Relaxed point defects in Hf5CuSn3 (P63/mcm)

Each is one defect in a periodic cell, named by the atoms that it adds and removes. Nearby atoms may have rearranged, and its site needn't be the most stable one. Unless it was free, the lattice is the bulk crystal's, which may come from another functional.

One interstitial O atom (Cu2Hf10OSn6), relaxed in r2SCAN with the lattice free:
19
Lattice="-0.1394 0.0413 -5.9568 -4.2806 -7.3116 -0.0522 -4.4014 7.3831 -0.1548" pbc="T T T"
Sn -3.451 0.035 -4.749
Hf -6.605 0.048 -4.616
Hf -5.309 -5.547 -4.451
Sn -2.784 4.451 -4.474
Hf -5.556 5.518 -4.532
Sn -6.938 2.925 -4.385
Hf -4.324 -2.345 -3.097
Hf -4.406 2.36 -3.11
Cu -4.393 7.273 -2.864
Hf -2.426 -0.01 -1.817
Sn -1.851 2.869 -1.828
Sn -5.371 -0.014 -1.588
Hf -7.551 1.927 -1.564
Sn -6.05 4.531 -1.631
Hf -7.489 -1.962 -1.518
Cu -0.27 -0.197 -0.215
O -4.481 -4.576 -0.135
Hf -4.35 -2.53 -0.119
Hf -4.38 2.482 -0.149
